Relaxed surfaces of BiP9 (P21)

Miller indices refer to the conventional cell with roughly a = 6.6 Å, b = 13.0 Å, c = 7.2 Å, beta = 117.3°. A slab's termination, or an adsorbate's site, needn't be the most stable one. Unless it was free, the lattice is the bulk crystal's, which may come from another functional.

A (010) slab (2 Bi and 18 P atoms), relaxed in r2SCAN with the first 8 atoms held:
20
Lattice="6.7174 0 0 -3.3415 6.2076 0 0 0 24.095" pbc="T T F"
P 5.895 0.369 10.078
P 2.533 0.704 10.299
P 0.693 1.896 10.677
P 4.374 1.892 10.66
P -1.066 4.216 13.418
P 2.745 4.201 13.421
P -2.524 5.748 13.929
Bi 0.844 5.907 13.859
P 0.633 2.012 7.237
P 4.441 2.006 7.234
Bi 2.534 0.313 7.677
P 5.898 0.471 7.735
P 0.344 3.326 8.99
P 4.729 3.328 8.983
P -1.348 2.89 15.16
P 3.033 2.885 15.168
P -2.52 5.839 16.269
P 0.84 5.511 16.486
P -0.996 4.318 16.852
P 2.676 4.319 16.855
